Relaxed structures from a DFT study of the Ga vacancy at the Ga core of the 30° Shockley partial in GaAs (F-43m)

They can include metastable forms and reference structures, such as a clean host or a free molecule. Learned potentials proposed many of the starting structures, and made any amorphous part.

The defect in the dipole's cell (As288Ga287, charge -2, net moment 1 μB), relaxed in r2SCAN:
575
Lattice="21.4436 -19.6645 0.9696 20.3312 19.6645 -0.8532 0 0 16.0337" pbc="T T T"
As 12.493 9.41 -0.359
Ga 28.731 10.23 -0.282
As 17.195 6.133 -0.182
Ga 26.469 6.939 -0.193
As 19.49 9.397 -0.165
As 26.432 9.392 -0.205
Ga 14.826 10.224 -0.236
Ga 21.808 10.212 -0.157
As 14.848 12.683 -0.214
Ga 24.122 13.488 -0.152
As 21.922 2.852 -0.059
Ga 17.254 3.679 -0.114
Ga 24.231 3.667 -0.078
As 24.16 6.121 -0.141
Ga 19.516 6.943 -0.147
As 21.81 12.667 -0.127
Ga 17.179 13.497 -0.139
As 24.154 15.942 -0.08
As 17.237 15.951 -0.057
Ga 19.57 16.777 -0.028
As 12.899 -0.432 0.099
As 19.738 -0.413 0.073
As 26.83 -0.388 0.094
Ga 15.16 0.399 0.053
Ga 22.044 0.398 0.066
Ga 29.207 0.431 0.149
Ga 12.952 -2.888 0.274
Ga 26.886 -2.84 0.267
As 29.298 -6.931 0.407
As 31.66 -3.558 0.432
Ga 10.726 -6.253 0.469
Ga 31.617 -6.028 0.502
As 10.717 -3.845 0.474
As 8.397 -7 0.599
Ga 6.124 -2.872 0.726
Ga 34.04 -2.689 0.804
As 6.206 -0.407 0.893
Ga 3.949 0.423 0.958
As 41.198 -0.424 1.095
As 33.923 -0.256 1.074
Ga 38.899 0.401 1.149
As 4.222 2.877 1.198
Ga 6.585 3.674 1.27
As 6.638 6.137 1.369
Ga 34.389 3.753 1.458
As 34.528 6.195 1.514
Ga 8.983 6.928 1.552
Ga 11.326 10.263 1.617
As 32.243 2.677 1.655
As 11.415 2.797 1.681
As 13.686 6.126 1.721
Ga 29.929 6.984 1.679
As 29.897 9.428 1.698
Ga 13.729 3.665 1.795
As 27.633 6.134 1.8
Ga 16.013 6.946 1.806
As 15.998 9.404 1.782
As 22.964 9.389 1.844
Ga 18.324 10.216 1.836
Ga 25.274 10.203 1.807
As 25.265 12.654 1.835
As 9.511 -0.608 1.929
As 18.434 2.857 1.913
As 25.396 2.851 1.928
Ga 20.748 3.669 1.928
Ga 27.697 3.674 1.854
As 20.682 6.123 1.866
Ga 22.997 6.935 1.859
As 18.337 12.672 1.865
Ga 20.659 13.49 1.887
Ga 23.028 16.778 1.949
Ga 25.559 0.394 2.038
As 20.709 15.945 1.965
As 16.272 -0.414 2.103
As 23.246 -0.417 2.066
Ga 11.694 0.368 2.078
Ga 18.572 0.406 2.069
As 18.724 -16.794 2.188
Ga 21.033 -15.963 2.164
As 21.104 -13.505 2.243
As 21.051 -3.682 2.193
Ga 16.398 -2.866 2.212
Ga 23.366 -2.869 2.2
As 30.496 -0.247 2.173
Ga 16.493 -12.667 2.295
Ga 23.424 -12.685 2.257
As 16.504 -10.215 2.324
As 23.451 -10.227 2.287
Ga 18.811 -9.401 2.284
Ga 25.776 -9.409 2.333
As 25.777 -6.951 2.311
As 18.792 -6.948 2.269
Ga 14.151 -6.146 2.342
Ga 21.104 -6.134 2.257
As 14.103 -3.693 2.288
As 28.088 -3.66 2.296
Ga 30.384 -2.68 2.335
Ga 28.103 -6.114 2.381
As 30.449 -10.259 2.484
Ga 11.877 -9.433 2.457
As 11.859 -6.991 2.484
As 32.784 -6.928 2.536
Ga 9.546 -2.959 2.455
Ga 7.237 -6.193 2.619
Ga 35.12 -6.123 2.74
As 7.25 -3.755 2.682
As 35.164 -3.665 2.803
Ga 37.509 -2.868 2.916
Ga 7.522 0.398 2.883
As 2.832 -0.421 2.962
Ga 0.545 0.415 3.016
Ga 35.316 0.43 2.991
As 37.644 -0.404 3.1
As 7.78 2.836 3.281
As 35.59 2.884 3.398
Ga 31.112 3.745 3.516
Ga 33.374 6.98 3.533
Ga 10.156 3.585 3.601
As 10.161 6.073 3.593
As 12.492 9.408 3.649
As 31.067 6.189 3.671
Ga 12.489 6.932 3.698
Ga 28.742 10.222 3.718
As 14.927 2.848 3.842
As 17.19 6.125 3.826
Ga 26.472 6.945 3.804
As 19.49 9.393 3.842
As 26.435 9.397 3.801
Ga 14.822 10.23 3.77
As 14.838 12.695 3.788
Ga 28.963 0.384 3.913
As 21.923 2.852 3.943
As 28.841 2.863 3.86
Ga 17.25 3.669 3.897
Ga 24.228 3.667 3.918
As 24.164 6.122 3.862
Ga 19.513 6.938 3.862
Ga 21.808 10.209 3.851
As 21.815 12.666 3.88
Ga 17.171 13.499 3.866
Ga 24.129 13.487 3.855
As 24.172 15.944 3.928
As 17.223 15.957 3.943
Ga 19.552 16.78 3.977
As 19.772 -0.417 4.064
As 26.669 -0.422 4.093
Ga 15.065 0.4 4.088
Ga 22.07 0.4 4.052
As 22.18 -16.786 4.16
Ga 17.559 -15.967 4.201
Ga 24.511 -15.958 4.176
As 17.577 -3.69 4.211
As 24.542 -3.69 4.229
Ga 19.879 -2.869 4.185
As 12.751 -0.436 4.179
As 17.634 -13.506 4.282
As 24.582 -13.501 4.264
Ga 19.943 -12.686 4.253
Ga 26.916 -12.69 4.33
As 19.965 -10.228 4.284
Ga 15.344 -9.414 4.339
Ga 22.281 -9.411 4.286
As 15.326 -6.964 4.329
As 22.269 -6.956 4.27
Ga 17.629 -6.142 4.274
Ga 24.59 -6.143 4.297
Ga 12.938 -2.884 4.294
Ga 26.865 -2.868 4.254
As 13.046 -10.246 4.427
As 26.948 -10.227 4.352
As 29.293 -6.938 4.414
As 31.63 -3.599 4.404
Ga 29.282 -9.409 4.461
Ga 10.683 -6.154 4.491
Ga 31.623 -6.072 4.509
As 10.646 -3.691 4.508
As 8.39 -6.997 4.604
Ga 6.16 -2.903 4.728
Ga 33.985 -2.861 4.815
As 6.342 -0.438 4.875
Ga 4.043 0.415 4.956
As 34.263 -0.401 5.114
As 41.107 -0.417 5.094
Ga 38.802 0.417 5.131
As 4.238 2.874 5.201
Ga 6.589 3.683 5.269
Ga 34.521 3.737 5.448
As 6.64 6.143 5.372
Ga 32.163 0.65 5.535
As 34.524 6.183 5.525
As 32.191 3.036 5.629
Ga 8.984 6.929 5.557
Ga 11.327 10.254 5.628
As 11.382 2.782 5.704
As 13.676 6.11 5.733
Ga 29.916 6.978 5.687
As 29.896 9.422 5.706
Ga 13.72 3.644 5.811
Ga 27.674 3.683 5.839
As 27.62 6.137 5.809
Ga 16.008 6.936 5.813
As 15.995 9.396 5.784
Ga 18.322 10.211 5.84
Ga 25.274 10.196 5.815
As 25.26 12.646 5.848
As 18.444 2.855 5.919
As 25.379 2.854 5.935
Ga 20.755 3.668 5.936
As 20.686 6.121 5.873
Ga 23 6.932 5.865
As 22.963 9.385 5.852
As 18.336 12.668 5.865
Ga 20.658 13.488 5.889
Ga 23.022 16.779 5.946
Ga 18.607 0.405 6.048
As 20.706 15.944 5.96
As 16.319 -0.423 6.061
As 23.205 -0.424 6.086
As 30.092 -0.42 6.055
Ga 25.497 0.401 6.065
As 18.699 -16.788 6.193
Ga 21.019 -15.962 6.171
As 21.044 -3.689 6.205
Ga 16.415 -2.876 6.208
Ga 23.356 -2.876 6.211
Ga 11.623 0.372 6.239
As 21.095 -13.504 6.25
Ga 16.495 -12.675 6.302
Ga 23.416 -12.682 6.266
As 16.5 -10.223 6.336
As 23.446 -10.225 6.296
Ga 18.808 -9.409 6.294
Ga 25.773 -9.412 6.345
As 18.788 -6.956 6.281
As 25.771 -6.954 6.32
Ga 14.164 -6.165 6.339
Ga 21.099 -6.142 6.268
As 14.125 -3.713 6.276
As 28.068 -3.673 6.308
Ga 11.881 -9.456 6.436
As 11.873 -7.019 6.437
Ga 28.1 -6.132 6.393
Ga 30.413 -2.855 6.366
As 30.448 -10.259 6.492
As 32.786 -6.937 6.553
Ga 7.234 -6.214 6.633
Ga 9.53 -3.013 6.615
As 7.228 -3.775 6.716
Ga 35.122 -6.136 6.759
As 35.156 -3.671 6.843
Ga 37.51 -2.878 6.926
As 2.823 -0.417 6.919
Ga 0.535 0.419 6.972
Ga 7.339 0.426 6.964
As 37.65 -0.414 7.141
As 9.514 -0.619 7.241
Ga 35.35 0.451 7.242
As 7.754 2.849 7.293
As 35.585 2.901 7.459
Ga 10.149 3.597 7.626
As 10.153 6.079 7.603
Ga 33.376 6.982 7.558
Ga 31.06 3.75 7.706
As 31.064 6.193 7.684
Ga 12.488 6.93 7.708
As 12.493 9.404 7.658
Ga 28.732 10.214 7.725
As 14.952 2.85 7.849
As 17.199 6.131 7.833
Ga 26.465 6.936 7.822
As 19.49 9.395 7.849
As 26.431 9.387 7.811
Ga 14.826 10.219 7.776
As 14.849 12.681 7.795
As 28.798 2.882 7.867
Ga 17.266 3.678 7.902
Ga 24.227 3.667 7.937
As 24.158 6.12 7.875
Ga 19.52 6.94 7.869
Ga 21.808 10.207 7.859
As 21.806 12.662 7.887
Ga 17.181 13.491 7.87
Ga 24.118 13.478 7.864
As 17.237 15.946 7.944
As 24.137 15.932 7.934
Ga 28.938 0.439 8.035
As 21.921 2.85 7.957
Ga 19.568 16.778 7.98
As 12.97 -0.46 8.131
As 19.746 -0.417 8.086
As 26.66 -0.422 8.083
Ga 15.219 0.409 8.064
Ga 22.045 0.397 8.078
As 22.179 -16.785 8.158
Ga 17.569 -15.963 8.221
Ga 24.511 -15.958 8.176
As 17.571 -3.69 8.224
As 24.537 -3.69 8.238
Ga 19.874 -2.87 8.197
As 17.63 -13.504 8.296
As 24.58 -13.501 8.266
Ga 19.942 -12.686 8.265
Ga 26.916 -12.695 8.339
As 19.964 -10.229 8.295
Ga 22.28 -9.412 8.297
As 15.319 -6.966 8.342
As 22.268 -6.957 8.28
Ga 17.624 -6.143 8.285
Ga 24.589 -6.145 8.308
Ga 12.99 -2.921 8.293
Ga 26.859 -2.871 8.277
As 13.033 -10.235 8.438
As 26.947 -10.232 8.362
Ga 15.339 -9.418 8.351
As 29.29 -6.942 8.428
Ga 29.281 -9.414 8.471
Ga 10.735 -6.309 8.481
Ga 31.623 -6.083 8.526
As 10.759 -3.899 8.487
As 31.642 -3.604 8.451
As 8.397 -7.015 8.611
Ga 6.104 -2.902 8.738
Ga 34.002 -2.805 8.859
As 6.134 -0.429 8.893
Ga 3.893 0.439 8.974
As 41.176 -0.421 9.09
Ga 38.886 0.414 9.133
As 34.134 -0.357 9.236
As 4.216 2.883 9.214
Ga 6.583 3.679 9.291
As 6.635 6.14 9.388
Ga 34.482 3.746 9.513
As 34.524 6.187 9.548
Ga 8.981 6.929 9.572
Ga 11.328 10.251 9.638
As 11.429 2.807 9.693
As 32.184 2.994 9.702
As 13.69 6.129 9.738
Ga 29.909 6.998 9.704
As 29.894 9.435 9.714
As 9.581 -0.624 9.786
Ga 13.746 3.67 9.813
As 27.624 6.133 9.823
Ga 16.019 6.946 9.82
As 16.001 9.402 9.794
Ga 18.326 10.214 9.85
Ga 25.277 10.202 9.826
As 18.444 2.857 9.932
Ga 27.684 3.677 9.905
As 20.687 6.124 9.884
Ga 23.001 6.935 9.88
As 22.966 9.389 9.862
As 18.338 12.67 9.878
As 25.266 12.654 9.851
Ga 20.658 13.488 9.901
As 25.386 2.853 9.953
Ga 20.757 3.67 9.95
As 20.704 15.944 9.975
Ga 23.02 16.775 9.965
As 16.309 -0.417 10.116
As 23.219 -0.422 10.096
As 30.036 -0.41 10.05
Ga 11.773 0.389 10.065
Ga 18.602 0.407 10.089
Ga 25.516 0.4 10.086
As 18.716 -16.789 10.202
Ga 21.03 -15.961 10.177
As 21.046 -3.686 10.214
Ga 16.418 -2.871 10.227
Ga 23.36 -2.874 10.225
As 21.099 -13.504 10.259
Ga 16.496 -12.673 10.32
Ga 23.42 -12.686 10.275
As 16.501 -10.222 10.346
As 23.446 -10.229 10.305
Ga 18.809 -9.408 10.304
As 18.79 -6.955 10.289
As 25.765 -6.958 10.331
Ga 21.101 -6.139 10.277
As 14.128 -3.71 10.308
As 28.05 -3.683 10.323
Ga 25.771 -9.415 10.354
Ga 14.163 -6.163 10.358
Ga 28.093 -6.138 10.407
Ga 9.563 -3.013 10.421
Ga 30.372 -2.828 10.377
Ga 32.171 0.656 10.429
As 30.447 -10.259 10.503
Ga 11.884 -9.454 10.476
As 11.873 -7.015 10.498
As 32.792 -6.939 10.564
Ga 7.241 -6.2 10.632
As 7.253 -3.756 10.689
Ga 35.134 -6.148 10.762
As 35.187 -3.692 10.839
Ga 7.489 0.402 10.788
Ga 37.542 -2.89 10.933
As 2.808 -0.424 10.973
Ga 0.529 0.421 11.021
As 37.779 -0.436 11.13
Ga 35.496 0.368 11.209
As 7.799 2.822 11.283
As 35.613 2.854 11.459
Ga 10.177 3.59 11.624
As 10.163 6.075 11.606
Ga 33.384 6.985 11.583
Ga 31.098 3.841 11.739
As 31.055 6.258 11.705
Ga 12.493 6.933 11.717
As 12.494 9.407 11.67
Ga 28.74 10.229 11.741
As 17.195 6.13 11.843
Ga 26.474 6.944 11.838
As 26.436 9.397 11.821
Ga 14.827 10.222 11.786
As 14.847 12.681 11.809
As 14.938 2.855 11.86
As 28.853 2.86 11.893
Ga 17.259 3.674 11.914
As 24.166 6.122 11.886
Ga 19.517 6.942 11.879
As 19.491 9.398 11.86
Ga 21.81 10.213 11.868
As 21.816 12.67 11.896
Ga 17.179 13.489 11.885
Ga 24.131 13.491 11.872
As 24.175 15.948 11.939
As 21.929 2.853 11.97
Ga 24.236 3.666 11.958
As 17.237 15.942 11.967
Ga 19.562 16.775 11.996
As 19.78 -0.414 12.1
As 26.65 -0.421 12.125
Ga 15.094 0.407 12.083
Ga 22.081 0.402 12.1
Ga 28.941 0.381 12.098
As 22.177 -16.783 12.174
Ga 17.572 -15.967 12.231
Ga 24.509 -15.956 12.195
As 17.58 -3.687 12.235
Ga 19.882 -2.866 12.21
As 12.793 -0.437 12.151
As 17.637 -13.506 12.307
As 24.581 -13.499 12.281
Ga 19.945 -12.685 12.275
As 19.965 -10.227 12.305
Ga 22.281 -9.41 12.307
As 22.267 -6.955 12.291
Ga 17.631 -6.139 12.295
Ga 24.588 -6.142 12.321
As 24.538 -3.69 12.252
Ga 12.947 -2.889 12.297
Ga 26.86 -2.867 12.302
Ga 26.916 -12.689 12.352
As 26.95 -10.225 12.371
Ga 15.349 -9.41 12.364
As 15.328 -6.961 12.354
As 29.299 -6.933 12.436
As 31.659 -3.581 12.441
As 13.051 -10.241 12.455
Ga 29.285 -9.406 12.482
Ga 10.688 -6.155 12.486
Ga 31.63 -6.061 12.529
As 10.655 -3.694 12.489
As 8.391 -6.99 12.622
Ga 6.165 -2.897 12.742
As 6.37 -0.432 12.84
Ga 34.048 -2.837 12.852
Ga 4.058 0.412 12.943
Ga 32.283 0.647 12.925
As 41.162 -0.425 13.122
As 34.422 -0.433 13.25
Ga 38.88 0.417 13.18
As 4.242 2.87 13.214
Ga 6.6 3.665 13.287
As 6.646 6.132 13.384
Ga 34.521 3.728 13.509
As 34.538 6.18 13.559
Ga 8.987 6.927 13.576
Ga 11.325 10.265 13.645
As 11.401 2.801 13.709
As 32.233 2.98 13.689
Ga 29.914 7.002 13.743
As 29.894 9.442 13.734
Ga 13.728 3.658 13.828
As 13.684 6.121 13.75
As 27.629 6.13 13.835
Ga 16.012 6.944 13.831
As 15.999 9.402 13.805
Ga 25.275 10.204 13.835
As 18.441 2.859 13.939
Ga 27.708 3.668 13.901
As 20.686 6.125 13.892
Ga 23 6.936 13.886
As 22.964 9.389 13.87
Ga 18.325 10.215 13.86
As 18.34 12.671 13.889
As 25.263 12.654 13.864
Ga 20.661 13.491 13.909
As 25.402 2.852 13.968
Ga 20.753 3.671 13.957
As 20.714 15.947 13.983
Ga 23.034 16.782 13.967
As 16.299 -0.415 14.086
As 23.243 -0.415 14.13
As 30.284 -0.334 14.063
Ga 11.6 0.375 14.146
Ga 18.592 0.408 14.073
Ga 25.557 0.399 14.145
As 18.713 -16.785 14.22
Ga 21.026 -15.958 14.191
As 21.049 -3.681 14.228
Ga 16.404 -2.867 14.225
Ga 23.363 -2.867 14.239
As 21.102 -13.501 14.27
Ga 16.499 -12.668 14.329
Ga 23.421 -12.678 14.286
As 23.452 -10.221 14.314
Ga 18.811 -9.402 14.315
As 18.791 -6.949 14.303
As 25.78 -6.945 14.338
Ga 21.102 -6.134 14.289
As 14.112 -3.698 14.299
As 28.092 -3.65 14.329
As 16.505 -10.216 14.359
Ga 25.778 -9.404 14.364
Ga 14.157 -6.149 14.357
Ga 28.108 -6.11 14.413
Ga 30.431 -2.774 14.387
As 30.45 -10.26 14.51
Ga 11.877 -9.429 14.458
As 11.862 -6.99 14.457
As 32.785 -6.925 14.575
Ga 9.533 -2.965 14.578
Ga 7.236 -6.196 14.653
As 7.238 -3.759 14.729
Ga 35.129 -6.143 14.778
As 35.177 -3.697 14.87
Ga 37.524 -2.882 14.948
As 2.863 -0.416 14.936
Ga 7.404 0.407 14.944
As 9.574 -0.599 15.046
Ga 0.569 0.417 15.006
As 37.748 -0.428 15.167
As 7.764 2.839 15.309
Ga 35.452 0.379 15.359
As 35.609 2.872 15.495
Ga 10.153 3.587 15.639
As 10.157 6.074 15.619
Ga 33.373 7.007 15.577
As 31.083 6.175 15.7
Ga 12.487 6.935 15.724
Ga 31.169 3.717 15.814
As 14.943 2.848 15.868
As 28.873 2.873 15.9
As 22.188 -16.785 16.178
Ga 17.56 -15.962 16.247
Ga 24.52 -15.962 16.196
As 17.562 -3.679 16.243
Ga 19.868 -2.864 16.216
As 17.642 -13.502 16.316
As 24.587 -13.503 16.283
Ga 19.948 -12.681 16.284
As 19.972 -10.223 16.313
Ga 22.287 -9.404 16.315
As 22.279 -6.948 16.297
Ga 17.619 -6.132 16.303
Ga 24.601 -6.129 16.325
As 24.561 -3.674 16.254
Ga 26.923 -12.698 16.353
As 26.952 -10.231 16.376
Ga 15.339 -9.401 16.369
As 15.313 -6.95 16.361
As 13.032 -10.21 16.454
Ga 29.284 -9.404 16.486
